Relaxed structures from a DFT study of As on O's site in ZnO (P63mc)

They can include metastable forms and reference structures, such as a clean host or a free molecule. Learned potentials proposed many of the starting structures, and made any amorphous part.

A periodic cell (AsO149Zn150, charge -1), relaxed in HSE06:
300
Lattice="16.2469 0 0 -8.1234 14.0702 0 0 0 15.663" pbc="T T T"
Zn 6.587 1.895 0.01
Zn 9.748 1.882 0.005
Zn 12.908 1.895 0.01
Zn 8.139 4.699 0.005
Zn 11.356 4.699 0.005
Zn -1.687 4.756 0.01
Zn 4.935 4.756 0.01
Zn -3.256 7.5 0.005
Zn 6.504 7.5 0.005
Zn 9.748 7.485 0.005
Zn -4.848 10.231 0.01
Zn 8.096 10.231 0.01
Zn -0.245 2.016 0.099
Zn 3.493 2.016 0.099
Zn -6.499 12.85 0.099
O 6.532 1.883 1.998
O 9.748 1.882 1.992
O 12.963 1.883 1.998
O -1.649 4.714 1.998
O 1.624 4.7 1.984
O 4.897 4.714 1.998
O 8.131 4.694 1.992
O 11.364 4.694 1.992
O -3.256 7.5 1.992
O -0.004 7.509 1.981
O 3.252 7.509 1.981
O 6.504 7.5 1.992
O 9.748 7.494 1.992
O -4.865 10.284 1.998
O -1.622 10.312 1.981
O 1.624 10.317 1.986
O 4.87 10.312 1.981
O 8.113 10.284 1.998
O -3.241 13.126 1.984
O 0.006 13.131 1.981
O 3.242 13.131 1.981
O 6.489 13.126 1.984
O -0.088 1.926 2.099
O 3.336 1.926 2.099
O -6.499 13.031 2.098
Zn 1.624 0.937 2.436
Zn 4.919 0.92 2.634
Zn 8.138 0.929 2.619
Zn 11.357 0.929 2.619
Zn 14.576 0.92 2.634
Zn -0.008 3.799 2.634
Zn 3.257 3.799 2.634
Zn 6.505 3.755 2.615
Zn 9.748 3.752 2.62
Zn 12.99 3.755 2.615
Zn -1.626 6.583 2.619
Zn 1.624 6.575 2.593
Zn 4.874 6.583 2.619
Zn 8.124 6.565 2.62
Zn 11.372 6.565 2.62
Zn -3.235 9.371 2.619
Zn 0.002 9.381 2.607
Zn 3.247 9.381 2.607
Zn 6.483 9.371 2.619
Zn 9.748 9.371 2.615
Zn -4.838 12.163 2.634
Zn -1.617 12.189 2.593
Zn 1.624 12.191 2.607
Zn 4.866 12.189 2.593
Zn 8.086 12.163 2.634
O 1.624 0.937 4.511
O 4.9 0.928 4.618
O 8.133 0.932 4.602
O 11.363 0.932 4.602
O 14.595 0.928 4.618
O -0.006 3.779 4.618
O 3.254 3.779 4.618
O 6.507 3.757 4.6
O 9.748 3.751 4.606
O 12.988 3.757 4.6
O -1.626 6.576 4.602
O 1.624 6.583 4.583
O 4.874 6.576 4.602
O 8.122 6.566 4.606
O 11.373 6.566 4.606
O -3.241 9.373 4.602
O 0.002 9.381 4.595
O 3.246 9.381 4.595
O 6.489 9.373 4.602
O 9.748 9.369 4.6
O -4.854 12.175 4.618
O -1.61 12.184 4.583
O 1.624 12.191 4.595
O 4.858 12.184 4.583
O 8.102 12.175 4.618
Zn 0.011 1.869 5.147
Zn 3.238 1.869 5.147
Zn -6.499 13.144 5.147
Zn 6.513 1.882 5.22
Zn 9.748 1.876 5.232
Zn 12.982 1.882 5.22
Zn -1.638 4.699 5.22
Zn 1.624 4.711 5.211
Zn 4.886 4.699 5.22
Zn 8.126 4.691 5.231
Zn 11.369 4.691 5.231
Zn -3.25 7.503 5.232
Zn 0.002 7.508 5.223
Zn 3.246 7.508 5.223
Zn 6.499 7.503 5.232
Zn 9.748 7.499 5.231
Zn -4.873 10.302 5.22
Zn -1.62 10.317 5.223
Zn 1.624 10.317 5.221
Zn 4.869 10.317 5.223
Zn 8.121 10.302 5.22
Zn -3.231 13.121 5.211
Zn 0.002 13.127 5.223
Zn 3.246 13.127 5.223
Zn 6.48 13.121 5.211
O -0.006 1.878 7.154
O 3.254 1.878 7.154
O 6.515 1.884 7.2
O 9.748 1.876 7.214
O 12.98 1.884 7.2
O -1.641 4.7 7.2
O 1.624 4.709 7.188
O 4.89 4.7 7.2
O 8.127 4.692 7.213
O 11.368 4.692 7.213
O -3.251 7.503 7.214
O 0 7.507 7.208
O 3.248 7.507 7.208
O 6.499 7.503 7.214
O 9.748 7.499 7.213
O -4.874 10.298 7.2
O -1.622 10.316 7.208
O 1.624 10.317 7.208
O 4.871 10.316 7.208
O 8.122 10.298 7.2
O -6.499 13.125 7.154
O -3.233 13.122 7.188
O 0.002 13.129 7.208
O 3.246 13.129 7.208
O 6.481 13.122 7.188
Zn 1.624 0.937 7.755
Zn 4.88 0.935 7.774
Zn 8.124 0.934 7.837
Zn 11.371 0.934 7.837
Zn 14.615 0.935 7.774
Zn -0.002 3.758 7.774
Zn 3.25 3.758 7.774
Zn 6.501 3.753 7.836
Zn 9.748 3.751 7.84
Zn 12.994 3.753 7.836
Zn -1.623 6.568 7.837
Zn 1.624 6.569 7.84
Zn 4.871 6.568 7.837
Zn 8.122 6.566 7.84
Zn 11.373 6.566 7.84
Zn -3.247 9.38 7.837
Zn 0 9.38 7.837
Zn 3.248 9.38 7.837
Zn 6.495 9.38 7.837
Zn 9.748 9.377 7.836
Zn -4.869 12.189 7.774
Zn -1.622 12.192 7.84
Zn 1.624 12.192 7.837
Zn 4.87 12.192 7.84
Zn 8.118 12.189 7.774
O 1.624 0.937 9.745
O 4.901 0.922 9.752
O 8.126 0.934 9.818
O 11.369 0.934 9.818
O 14.594 0.922 9.752
O -0.001 3.783 9.752
O 3.249 3.783 9.752
O 6.497 3.751 9.817
O 9.748 3.753 9.822
O 12.998 3.751 9.817
O -1.624 6.569 9.818
O 1.624 6.569 9.821
O 4.873 6.569 9.818
O 8.124 6.565 9.822
O 11.371 6.565 9.822
O -3.246 9.378 9.818
O 0 9.38 9.82
O 3.248 9.38 9.82
O 6.494 9.378 9.818
O 9.748 9.38 9.817
O -4.848 12.177 9.752
O -1.623 12.192 9.821
O 1.624 12.193 9.82
O 4.871 12.192 9.821
O 8.096 12.177 9.752
Zn -0.03 1.892 10.306
Zn 3.278 1.892 10.306
Zn -6.499 13.097 10.306
Zn 6.491 1.87 10.439
Zn 9.748 1.875 10.443
Zn 13.004 1.87 10.439
Zn -1.617 4.686 10.439
Zn 1.624 4.679 10.434
Zn 4.865 4.686 10.439
Zn 8.119 4.687 10.447
Zn 11.376 4.687 10.447
Zn -3.249 7.504 10.443
Zn 0.001 7.502 10.448
Zn 3.247 7.502 10.448
Zn 6.498 7.504 10.443
Zn 9.748 7.507 10.447
Zn -4.873 10.326 10.439
Zn -1.625 10.319 10.448
Zn 1.624 10.317 10.447
Zn 4.874 10.319 10.448
Zn 8.121 10.326 10.439
Zn -3.259 13.137 10.434
Zn -0.002 13.131 10.448
Zn 3.25 13.131 10.448
Zn 6.507 13.137 10.434
O -0.069 1.914 12.255
O 3.317 1.914 12.255
O -6.499 13.053 12.255
O 6.502 1.876 12.417
O 9.748 1.876 12.423
O 12.993 1.876 12.417
O -1.628 4.692 12.417
O 1.624 4.671 12.419
O 4.876 4.692 12.417
O 8.124 4.69 12.43
O 11.371 4.69 12.43
O -3.251 7.503 12.423
O 0.005 7.502 12.43
O 3.243 7.502 12.43
O 6.499 7.503 12.423
O 9.748 7.502 12.43
O -4.873 10.314 12.417
O -1.623 10.323 12.43
O 1.624 10.317 12.429
O 4.872 10.323 12.43
O 8.122 10.314 12.417
O -3.266 13.141 12.419
O -0.004 13.127 12.43
O 3.252 13.127 12.43
O 6.514 13.141 12.419
Zn 1.624 0.937 12.711
Zn 8.118 0.937 13.044
Zn 11.377 0.937 13.044
Zn 6.491 3.747 13.047
Zn 9.748 3.749 13.049
Zn 13.004 3.747 13.047
Zn -1.623 6.561 13.044
Zn 4.871 6.561 13.044
Zn 8.121 6.567 13.049
Zn 11.374 6.567 13.049
Zn -3.253 9.384 13.044
Zn 6.501 9.384 13.044
Zn 9.748 9.387 13.047
Zn 4.84 0.957 13.056
Zn 14.655 0.957 13.056
Zn 0 3.713 13.056
Zn 3.249 3.713 13.056
Zn 1.624 6.541 13.056
Zn -0.001 9.379 13.054
Zn 3.25 9.379 13.054
Zn -4.908 12.213 13.056
Zn -1.646 12.206 13.056
Zn 1.624 12.194 13.054
Zn 4.894 12.206 13.056
Zn 8.156 12.213 13.056
As 1.624 0.938 15.01
O 8.164 0.927 15.027
O 11.331 0.927 15.027
O 5.018 0.95 15.032
O 14.477 0.95 15.032
O 6.527 3.768 15.039
O 9.748 3.753 15.037
O 12.968 3.768 15.039
O -0.084 3.87 15.032
O 3.332 3.87 15.032
O -1.637 6.606 15.027
O 1.624 6.561 15.04
O 4.885 6.606 15.027
O 8.124 6.565 15.037
O 11.371 6.565 15.037
O -3.22 9.349 15.027
O 6.469 9.349 15.027
O 9.748 9.346 15.039
O 0.004 9.382 15.038
O 3.244 9.382 15.038
O -4.814 12.062 15.032
O 8.062 12.062 15.032
O -1.629 12.196 15.041
O 1.624 12.188 15.038
O 4.878 12.196 15.041
Zn 1.624 4.648 15.644
Zn -3.286 13.152 15.644
Zn 6.534 13.152 15.644
Zn 0.005 7.502 15.652
Zn 3.243 7.502 15.652
Zn -1.624 10.324 15.652
Zn 1.624 10.317 15.66
Zn 4.872 10.324 15.652
Zn -0.005 13.127 15.652
Zn 3.253 13.127 15.652

A periodic cell (AsO149Zn150, charge +1, net moment 2 μB), relaxed in DD-r2SCAN (23.1% exact exchange):
300
Lattice="16.1289 0 0 -8.0644 13.968 0 0 0 15.5288" pbc="T T T"
Zn 3.256 1.871 0.037
Zn 6.461 1.866 0.002
Zn 9.67 1.868 0.003
Zn -1.648 4.686 0.049
Zn 1.635 4.677 0.037
Zn -3.24 7.459 0.006
Zn 0.002 7.463 0.005
Zn 3.233 7.456 0.001
Zn -4.838 10.227 0.006
Zn -1.608 10.246 0.002
Zn 1.615 10.248 0.001
Zn 4.839 10.235 0.003
Zn -6.442 12.993 0.047
Zn -3.213 13.032 0.005
Zn 0.005 13.037 0.001
Zn 3.225 13.037 0.004
Zn 12.869 1.891 0.056
Zn 6.459 12.995 0.055
O 0.001 1.863 1.96
O 3.228 1.861 1.997
O 6.455 1.864 1.967
O 9.678 1.864 1.968
O 12.902 1.864 2.007
O -1.618 4.661 2.005
O 1.612 4.659 1.997
O 4.841 4.658 1.958
O 8.062 4.655 1.962
O 11.284 4.658 1.959
O 6.449 7.449 1.962
O 9.674 7.448 1.96
O -3.231 7.451 1.971
O 0.001 7.456 1.97
O 3.228 7.452 1.967
O -4.84 10.238 1.971
O -1.612 10.244 1.969
O 1.616 10.246 1.968
O 4.84 10.244 1.968
O 8.063 10.238 1.959
O -6.45 13.031 2.005
O -3.22 13.034 1.97
O 0.004 13.039 1.968
O 3.227 13.038 1.969
O 6.452 13.036 2.007
Zn 1.609 0.933 2.601
Zn 4.852 0.925 2.589
Zn 8.065 0.931 2.588
Zn 11.278 0.925 2.597
Zn 14.525 0.937 2.608
Zn -0.001 3.721 2.602
Zn 3.238 3.732 2.589
Zn 6.451 3.727 2.584
Zn 9.672 3.728 2.584
Zn 12.885 3.737 2.598
Zn -1.613 6.537 2.591
Zn 1.614 6.533 2.589
Zn 4.84 6.518 2.584
Zn 8.062 6.518 2.579
Zn 11.283 6.52 2.584
Zn -3.223 9.314 2.588
Zn 0.003 9.319 2.589
Zn 3.226 9.313 2.588
Zn 6.451 9.307 2.584
Zn 9.675 9.306 2.584
Zn -4.823 12.096 2.591
Zn -1.605 12.104 2.589
Zn 1.612 12.105 2.589
Zn 4.827 12.099 2.596
Zn 8.066 12.085 2.598
O 8.062 6.518 4.549
O 1.606 0.934 4.584
O 4.849 0.925 4.554
O 8.065 0.93 4.555
O 11.281 0.926 4.561
O 14.522 0.935 4.59
O -0.001 3.718 4.585
O 3.235 3.731 4.552
O 6.45 3.725 4.553
O 9.674 3.725 4.553
O 12.889 3.732 4.56
O -1.613 6.533 4.556
O 1.612 6.531 4.554
O 4.838 6.518 4.553
O 11.287 6.519 4.552
O -3.224 9.314 4.554
O 0.002 9.317 4.556
O 3.225 9.313 4.555
O 6.45 9.31 4.553
O 9.676 9.31 4.552
O -4.827 12.099 4.556
O -1.608 12.105 4.556
O 1.613 12.106 4.557
O 4.829 12.101 4.561
O 8.063 12.091 4.559
Zn 3.246 1.87 5.145
Zn -1.63 4.672 5.145
Zn 1.629 4.671 5.146
Zn -6.446 13.015 5.145
Zn 0.002 1.864 5.211
Zn 6.456 1.865 5.172
Zn 9.671 1.867 5.174
Zn 12.884 1.87 5.153
Zn 4.846 4.661 5.178
Zn 8.061 4.658 5.169
Zn 11.276 4.663 5.179
Zn 6.451 7.447 5.169
Zn 9.673 7.448 5.169
Zn -3.233 7.454 5.17
Zn 0.001 7.459 5.175
Zn 3.23 7.453 5.172
Zn -4.839 10.235 5.17
Zn -1.612 10.244 5.172
Zn 1.613 10.245 5.173
Zn 4.839 10.236 5.174
Zn 8.063 10.229 5.179
Zn -3.218 13.033 5.175
Zn 0.001 13.037 5.173
Zn 3.22 13.034 5.181
Zn 6.449 13.017 5.154
O 3.258 1.877 7.117
O 6.456 1.866 7.141
O 9.671 1.867 7.144
O 12.873 1.877 7.127
O -1.645 4.679 7.116
O 1.641 4.677 7.117
O 4.84 4.657 7.147
O 8.06 4.657 7.138
O 11.281 4.66 7.147
O 6.45 7.447 7.138
O 9.672 7.447 7.138
O -3.236 7.454 7.138
O 0.001 7.452 7.144
O 3.231 7.453 7.142
O -4.841 10.233 7.138
O -1.611 10.245 7.141
O 1.613 10.245 7.143
O 4.839 10.236 7.144
O 8.063 10.234 7.147
O -6.448 12.999 7.116
O -3.224 13.037 7.144
O 0.001 13.036 7.143
O 6.449 13.005 7.127
O 0.001 1.863 7.237
O 3.227 13.038 7.151
Zn 1.691 0.884 7.65
Zn 14.443 0.89 7.662
Zn -0.003 3.817 7.65
Zn 4.856 0.928 7.759
Zn 8.062 0.929 7.755
Zn 11.27 0.931 7.761
Zn 3.232 3.728 7.762
Zn 6.452 3.727 7.759
Zn 9.669 3.729 7.759
Zn 12.89 3.735 7.758
Zn -1.623 6.54 7.754
Zn 1.619 6.535 7.76
Zn 4.84 6.519 7.759
Zn 8.061 6.517 7.756
Zn 11.283 6.523 7.758
Zn -3.224 9.314 7.753
Zn 0 9.316 7.76
Zn 3.223 9.312 7.755
Zn 6.451 9.303 7.759
Zn 9.677 9.305 7.758
Zn -4.825 12.088 7.754
Zn -1.61 12.104 7.759
Zn 1.61 12.105 7.761
Zn 4.828 12.09 7.762
Zn 8.067 12.091 7.759
O 1.662 0.895 9.64
O -0.008 3.787 9.64
O 4.842 0.926 9.73
O 8.062 0.929 9.724
O 11.285 0.931 9.734
O 14.475 0.909 9.662
Zn 0.011 1.869 9.727
O 3.205 3.713 9.739
O 6.442 3.725 9.73
O 9.673 3.729 9.729
O 12.907 3.722 9.734
O -1.616 6.534 9.722
O 1.609 6.524 9.731
O 4.834 6.511 9.73
O 8.06 6.517 9.725
O 11.286 6.517 9.728
O -3.221 9.316 9.72
O 0.002 9.316 9.73
O 3.223 9.312 9.725
O 6.453 9.308 9.729
O 9.673 9.311 9.729
O -4.827 12.097 9.722
O -1.608 12.105 9.73
O 1.615 12.107 9.733
O 4.836 12.102 9.735
O 8.064 12.113 9.735
Zn 3.234 1.852 10.349
Zn 6.454 1.864 10.338
Zn 9.666 1.868 10.334
Zn 12.891 1.866 10.34
Zn -1.623 4.677 10.344
Zn 1.607 4.668 10.348
Zn 4.828 4.65 10.348
Zn 8.057 4.658 10.343
Zn 11.285 4.659 10.347
Zn 6.448 7.444 10.343
Zn 9.671 7.447 10.343
Zn -3.235 7.457 10.336
Zn -0.004 7.457 10.346
Zn 3.228 7.452 10.338
Zn -4.837 10.234 10.336
Zn -1.613 10.243 10.342
Zn 1.614 10.244 10.342
Zn 4.838 10.232 10.335
Zn 8.063 10.24 10.347
Zn -6.438 13.02 10.345
Zn -3.221 13.03 10.346
Zn 0.001 13.038 10.342
Zn 3.223 13.036 10.346
Zn 6.449 13.027 10.34
As 0.001 1.865 12.246
O 3.285 1.839 12.328
O 6.467 1.871 12.308
O 9.642 1.878 12.306
O 12.819 1.863 12.323
O 4.815 4.643 12.32
O 1.618 4.713 12.328
O 8.048 4.658 12.313
O 11.275 4.655 12.318
O -1.709 4.795 12.311
O 6.444 7.437 12.313
O 9.662 7.443 12.313
O -3.266 7.481 12.304
O 0 7.468 12.323
O 3.24 7.458 12.309
O -4.832 10.195 12.304
O -1.609 10.245 12.316
O 1.62 10.248 12.316
O 4.834 10.208 12.306
O 8.055 10.234 12.319
O -6.379 12.888 12.312
O -3.208 13.027 12.323
O 0.009 13.041 12.316
O 3.228 13.039 12.326
O 6.412 12.974 12.324
Zn 4.906 0.915 12.948
Zn 8.055 0.929 12.939
Zn 11.192 0.926 12.946
Zn 3.206 3.712 12.947
Zn 6.44 3.73 12.93
Zn 9.658 3.737 12.932
Zn 12.889 3.742 12.943
Zn 4.837 6.507 12.931
Zn 8.056 6.515 12.933
Zn 11.275 6.521 12.928
Zn 1.633 6.583 12.947
Zn -3.217 9.319 12.942
Zn 0.007 9.332 12.937
Zn 3.22 9.306 12.938
Zn 6.452 9.292 12.932
Zn 9.671 9.301 12.928
Zn 4.788 12.027 12.945
Zn -1.591 12.101 12.937
Zn 1.608 12.103 12.937
Zn 8.074 12.089 12.944
Zn 1.888 0.689 13.041
Zn -0.079 4.092 13.046
Zn -1.656 6.635 12.955
Zn -4.76 12.014 12.955
Zn 14.124 0.712 13.104
O 4.847 0.927 14.915
O 8.068 0.929 14.907
O 11.294 0.935 14.912
O 3.216 3.719 14.917
O 6.447 3.722 14.902
O 9.673 3.723 14.903
O 12.904 3.727 14.916
O -1.616 6.533 14.921
O 1.613 6.526 14.914
O 4.834 6.517 14.902
O 8.06 6.517 14.904
O 11.289 6.521 14.901
O -3.219 9.316 14.911
O 0.005 9.319 14.906
O 3.226 9.316 14.906
O 6.448 9.31 14.903
O 9.679 9.311 14.901
O -4.827 12.096 14.922
O -1.604 12.106 14.906
O 1.619 12.109 14.906
O 4.844 12.108 14.911
O 8.067 12.107 14.916
O 1.65 0.9 14.967
O 14.487 0.916 14.972
O -0.01 3.771 14.966
Zn 0.014 1.869 15.513
Zn 4.841 4.658 15.518
Zn 8.059 4.656 15.522
Zn 11.276 4.664 15.519
Zn 6.448 7.446 15.522
Zn 9.672 7.447 15.519
Zn 8.064 10.229 15.519

A periodic cell (AsO149Zn150, net moment 1 μB), relaxed in DD-r2SCAN (23.1% exact exchange):
300
Lattice="16.1289 0 0 -8.0644 13.968 0 0 0 15.5288" pbc="T T T"
Zn 12.845 1.878 0.001
Zn -1.688 4.738 0.008
Zn -3.237 7.444 0.001
Zn -4.805 10.138 0.008
Zn 8.049 10.188 0
Zn -0.229 2.08 0.142
Zn -6.374 12.73 0.144
Zn 3.55 2.046 0.174
O 6.456 1.859 1.967
O 9.671 1.866 1.966
O 12.879 1.868 1.972
O -1.635 4.677 1.978
O 1.608 4.662 1.967
O 4.838 4.662 1.966
O 8.058 4.653 1.967
O 11.277 4.657 1.968
O -3.236 7.445 1.97
O 6.451 7.443 1.966
O 9.671 7.439 1.968
O -0.004 7.454 1.96
O 3.229 7.455 1.961
O -4.832 10.215 1.978
O -1.611 10.238 1.96
O 1.615 10.245 1.967
O 4.839 10.242 1.961
O 8.057 10.222 1.971
O -3.222 13.03 1.967
O 0.006 13.037 1.961
O 3.225 13.039 1.961
O 6.453 13.038 1.971
O -0.073 1.913 2.092
O 3.276 1.891 2.072
O -6.444 12.95 2.092
Zn 1.591 0.92 2.504
Zn 4.877 0.9 2.635
Zn 8.07 0.925 2.588
Zn 11.274 0.927 2.589
Zn 14.467 0.917 2.625
Zn 6.448 3.723 2.585
Zn 9.67 3.724 2.59
Zn 12.89 3.729 2.589
Zn -0.015 3.785 2.635
Zn 3.218 3.774 2.635
Zn -1.616 6.538 2.593
Zn 1.612 6.534 2.572
Zn 4.836 6.527 2.588
Zn 8.06 6.513 2.59
Zn 11.284 6.516 2.591
Zn -3.211 9.3 2.593
Zn 0.004 9.314 2.581
Zn 3.227 9.316 2.583
Zn 6.44 9.302 2.588
Zn 9.674 9.3 2.589
Zn -4.793 12.064 2.636
Zn -1.6 12.097 2.572
Zn 1.617 12.105 2.583
Zn 4.834 12.103 2.573
Zn 8.027 12.072 2.625
O 1.61 0.93 4.514
O 1.613 6.533 4.543
O -1.601 12.099 4.543
O 4.827 12.099 4.543
O 4.853 0.924 4.589
O 8.066 0.928 4.555
O 11.28 0.928 4.556
O 14.493 0.925 4.587
O -0.007 3.75 4.594
O 3.226 3.741 4.589
O 6.452 3.726 4.552
O 9.672 3.723 4.559
O 12.892 3.729 4.556
O -1.614 6.528 4.559
O 4.836 6.522 4.555
O 8.059 6.516 4.559
O 11.288 6.518 4.56
O -3.218 9.307 4.559
O 0.003 9.314 4.551
O 3.226 9.313 4.553
O 6.444 9.306 4.556
O 9.675 9.301 4.556
O -4.821 12.088 4.595
O 1.614 12.105 4.553
O 8.048 12.09 4.587
Zn 0.001 1.861 5.137
Zn 3.214 1.856 5.146
Zn -6.453 13.039 5.137
Zn 6.465 1.87 5.18
Zn 9.674 1.862 5.18
Zn 12.883 1.871 5.177
Zn -1.635 4.669 5.179
Zn 1.611 4.682 5.179
Zn 4.851 4.665 5.18
Zn 8.063 4.656 5.179
Zn 11.281 4.657 5.179
Zn -3.23 7.448 5.181
Zn 6.449 7.448 5.18
Zn 9.673 7.442 5.179
Zn 0.001 7.455 5.175
Zn 3.225 7.455 5.174
Zn -4.839 10.219 5.18
Zn -1.608 10.242 5.175
Zn 1.614 10.244 5.171
Zn 4.836 10.244 5.175
Zn 8.061 10.223 5.178
Zn -3.205 13.023 5.18
Zn 0.004 13.034 5.174
Zn 3.224 13.035 5.175
Zn 6.433 13.026 5.174
O -0.005 1.866 7.121
O 3.229 1.865 7.127
O 6.466 1.871 7.143
O 9.676 1.862 7.148
O 12.886 1.872 7.141
O -1.632 4.667 7.142
O 1.613 4.677 7.138
O 4.853 4.665 7.143
O 8.064 4.657 7.147
O 11.283 4.657 7.147
O -3.228 7.449 7.148
O 6.45 7.449 7.148
O 9.675 7.444 7.147
O 0 7.453 7.143
O 3.226 7.453 7.144
O -4.839 10.222 7.143
O -1.61 10.242 7.143
O 1.614 10.244 7.142
O 4.838 10.244 7.144
O 8.063 10.224 7.141
O -6.451 13.032 7.121
O -3.208 13.027 7.138
O 0.003 13.036 7.144
O 3.226 13.036 7.144
O 6.436 13.028 7.134
Zn 1.61 0.93 7.717
Zn 4.851 0.926 7.719
Zn 14.502 0.928 7.716
Zn -0.005 3.739 7.714
Zn 3.227 3.739 7.719
Zn -4.829 12.095 7.714
Zn 8.054 12.096 7.716
Zn 8.067 0.928 7.768
Zn 11.287 0.929 7.767
Zn 6.454 3.727 7.771
Zn 9.675 3.724 7.766
Zn 12.895 3.728 7.768
Zn -1.612 6.524 7.765
Zn 1.613 6.529 7.772
Zn 4.837 6.523 7.768
Zn 8.062 6.517 7.766
Zn 11.288 6.518 7.765
Zn -3.221 9.31 7.765
Zn 0.003 9.314 7.763
Zn 3.226 9.314 7.763
Zn 6.447 9.311 7.768
Zn 9.676 9.305 7.768
Zn -1.604 12.1 7.772
Zn 1.615 12.105 7.763
Zn 4.834 12.103 7.773
O 1.614 0.932 9.699
O 4.87 0.915 9.685
O 8.07 0.929 9.736
O 11.288 0.93 9.735
O 14.487 0.917 9.681
O 6.449 3.724 9.739
O 9.675 3.726 9.735
O 12.901 3.725 9.735
O -0.002 3.762 9.679
O 3.226 3.76 9.685
O -1.612 6.526 9.732
O 1.614 6.526 9.738
O 4.839 6.525 9.736
O 8.064 6.517 9.735
O 11.287 6.517 9.734
O -3.219 9.309 9.732
O 0.003 9.314 9.731
O 3.228 9.316 9.732
O 6.449 9.311 9.735
O 9.676 9.312 9.735
O -4.808 12.086 9.679
O -1.606 12.103 9.738
O 1.617 12.106 9.732
O 4.84 12.107 9.74
O 8.038 12.089 9.681
Zn -0.039 1.888 10.215
Zn 3.265 1.885 10.213
Zn -6.449 12.992 10.215
Zn 6.454 1.858 10.349
Zn 9.679 1.864 10.348
Zn 12.905 1.86 10.349
Zn -1.612 4.661 10.344
Zn 1.61 4.656 10.342
Zn 4.835 4.661 10.349
Zn -3.228 7.449 10.347
Zn 6.453 7.451 10.348
Zn -4.835 10.242 10.344
Zn 1.615 10.245 10.349
Zn 8.063 10.247 10.35
Zn -3.227 13.035 10.342
Zn 6.459 13.042 10.348
Zn 8.063 4.656 10.352
Zn 11.29 4.656 10.352
Zn 0 7.453 10.352
Zn 3.225 7.455 10.352
Zn 9.676 7.45 10.352
Zn -1.61 10.242 10.352
Zn 4.84 10.246 10.353
Zn 0.004 13.034 10.352
Zn 3.229 13.037 10.353
O -0.059 1.907 12.163
O 3.297 1.903 12.165
O -6.442 12.965 12.163
O 6.457 1.86 12.32
O 9.681 1.863 12.317
O 12.905 1.864 12.319
O 1.612 4.645 12.318
O -1.619 4.664 12.31
O 4.839 4.662 12.32
O 8.061 4.655 12.323
O 11.286 4.656 12.321
O -3.23 7.448 12.313
O 9.675 7.447 12.322
O 0.005 7.452 12.321
O 3.222 7.455 12.322
O 6.453 7.453 12.317
O -4.835 10.234 12.31
O -1.608 10.246 12.321
O 1.616 10.245 12.317
O 8.067 10.245 12.319
O 4.842 10.254 12.323
O -3.235 13.042 12.317
O 0.003 13.031 12.321
O 3.236 13.035 12.323
O 6.477 13.052 12.325
Zn 1.621 0.937 12.531
Zn 4.821 0.941 12.918
Zn 8.07 0.927 12.924
Zn 11.296 0.932 12.927
Zn 14.544 0.957 12.935
Zn -0.009 3.706 12.931
Zn 3.225 3.704 12.919
Zn 6.447 3.722 12.929
Zn 9.676 3.723 12.932
Zn 12.905 3.727 12.931
Zn -1.612 6.522 12.926
Zn 1.613 6.509 12.935
Zn 4.837 6.525 12.924
Zn 8.062 6.519 12.932
Zn 11.29 6.519 12.933
Zn -3.223 9.311 12.926
Zn 0.005 9.315 12.935
Zn 3.229 9.319 12.935
Zn 6.454 9.317 12.928
Zn 9.68 9.314 12.931
Zn -4.858 12.108 12.931
Zn -1.62 12.11 12.935
Zn 1.62 12.106 12.935
Zn 4.862 12.12 12.937
Zn 8.1 12.119 12.935
As 1.596 0.923 14.847
O 4.911 0.94 14.905
O 8.094 0.918 14.896
O 11.272 0.924 14.898
O 14.458 0.964 14.915
O 6.452 3.726 14.91
O 9.667 3.722 14.905
O 12.878 3.738 14.909
O 3.268 3.778 14.906
O -0.081 3.863 14.899
O 1.62 6.522 14.908
O 4.842 6.55 14.896
O 8.056 6.512 14.905
O 11.284 6.516 14.906
O -1.622 6.566 14.894
O -3.189 9.281 14.894
O 0.013 9.319 14.905
O 3.232 9.324 14.905
O 6.437 9.301 14.899
O 9.675 9.286 14.909
O -4.758 11.968 14.899
O 8.067 12.044 14.916
O -1.604 12.109 14.907
O 1.627 12.105 14.905
O 4.866 12.121 14.911
Zn 6.53 1.867 15.525
Zn 9.683 1.864 15.525
Zn 1.601 4.651 15.516
Zn 4.88 4.72 15.525
Zn 8.066 4.658 15.525
Zn 11.267 4.66 15.527
Zn 9.668 7.429 15.527
Zn 0.006 7.456 15.514
Zn 3.223 7.464 15.517
Zn 6.455 7.455 15.525
Zn -1.604 10.245 15.514
Zn 1.62 10.247 15.523
Zn 4.843 10.258 15.517
Zn -3.234 13.029 15.516
Zn 0.012 13.027 15.517
Zn 3.241 13.034 15.516
Zn 6.49 13.06 15.522
